Relaxed structures: Cmcm NbB(010) on P63/mmc Ru(0001)

3 cells of NbB(010) on 5 of Ru(0001), with [101] along [1-100]; the film is strained by +3.3% and −2.3% in the plane and +0.0% along its normal. The learned potential PET-MAD placed the film on the substrate, for up to three pairs of terminations. DFT then relaxed up to 6 Å on each side of the interface, with the rest of the substrate held and the rest of the film rigid, and the same atoms of each slab alone.

The interface (18 B, 18 Nb and 30 Ru atoms), relaxed in r2SCAN+rVV10:
66
Lattice="0 4.6751 0 -6.7479 -2.3375 0 0 0 38.4" pbc="T T F"
Ru -6.747 -0.78 7.226
Ru -4.048 -0.78 7.226
Ru -5.397 1.557 7.226
Ru -2.698 1.557 7.226
Ru -1.349 3.895 7.226
Ru -5.398 -1.558 9.278
Ru -4.049 0.779 9.278
Ru -1.349 0.779 9.278
Ru -2.699 3.117 9.278
Ru 0 3.117 9.278
Ru -4.049 -0.78 11.43
Ru -5.399 1.557 11.43
Ru -2.7 1.557 11.43
Ru -0.001 1.557 11.43
Ru -1.35 3.895 11.43
Ru -5.376 -1.558 13.553
Ru -4.035 0.761 13.588
Ru -1.379 0.776 13.559
Ru -2.718 3.1 13.583
Ru -0.002 3.134 13.565
Ru -0.002 1.544 15.571
Ru -5.341 1.558 15.667
Ru -1.405 3.89 15.669
Ru -4.022 -0.767 15.77
Ru -2.724 1.571 15.764
Ru -6.746 0.744 17.573
Ru -5.472 -1.586 17.715
Ru -1.28 0.756 17.721
Ru -4.211 0.797 18.165
Ru -2.542 3.13 18.154
Nb -4.471 -1.423 20.043
Nb -2.267 0.913 20.045
Nb -6.747 0.969 20.015
B -4.499 0.911 20.838
B -2.239 3.249 20.839
B -6.743 -1.408 20.908
B -3.37 -0.254 21.837
B -5.615 2.096 21.843
B -1.115 2.088 21.825
Nb -5.619 -0.245 22.596
Nb -1.118 -0.247 22.6
Nb -3.366 2.087 22.598
Nb -3.366 -0.249 24.44
Nb -5.615 2.091 24.442
Nb -1.119 2.09 24.443
B -5.616 -0.249 25.184
B -1.117 -0.249 25.184
B -3.366 2.089 25.184
B -4.491 -1.417 26.222
B -6.741 0.921 26.222
B -2.242 0.921 26.222
Nb -6.74 -1.416 26.967
Nb -4.491 0.921 26.967
Nb -2.242 3.259 26.967
Nb -4.49 -1.419 28.781
Nb -6.739 0.919 28.781
Nb -2.24 0.919 28.781
B -6.74 -1.418 29.527
B -4.491 0.92 29.527
B -2.241 3.257 29.527
B -3.366 -0.251 30.534
B -5.615 2.086 30.534
B -1.117 2.086 30.534
Nb -5.614 -0.248 31.258
Nb -1.115 -0.248 31.258
Nb -3.365 2.09 31.258

The strained slab of Cmcm NbB(010) alone (18 B and 18 Nb atoms), relaxed in r2SCAN+rVV10:
36
Lattice="0 4.6751 0 -6.7479 -2.3375 0 0 0 25.6" pbc="T T F"
Nb -4.487 -1.456 7.193
Nb -6.737 0.882 7.193
Nb -2.238 0.882 7.193
B -6.737 -1.456 7.95
B -4.488 0.882 7.95
B -2.238 3.219 7.95
B -3.363 -0.287 8.911
B -5.612 2.05 8.911
B -1.113 2.05 8.911
Nb -5.612 -0.287 9.687
Nb -1.114 -0.287 9.687
Nb -3.363 2.05 9.687
Nb -3.363 -0.287 11.546
Nb -5.612 2.051 11.546
Nb -1.113 2.051 11.546
B -5.612 -0.287 12.282
B -1.114 -0.287 12.282
B -3.363 2.05 12.282
B -4.488 -1.455 13.32
B -6.737 0.882 13.32
B -2.239 0.882 13.32
Nb -6.737 -1.455 14.065
Nb -4.488 0.883 14.065
Nb -2.238 3.22 14.065
Nb -4.486 -1.457 15.878
Nb -6.735 0.881 15.878
Nb -2.237 0.881 15.878
B -6.737 -1.456 16.625
B -4.487 0.881 16.625
B -2.238 3.219 16.625
B -3.362 -0.29 17.631
B -5.612 2.048 17.631
B -1.113 2.048 17.631
Nb -5.61 -0.286 18.356
Nb -1.112 -0.286 18.356
Nb -3.361 2.051 18.356
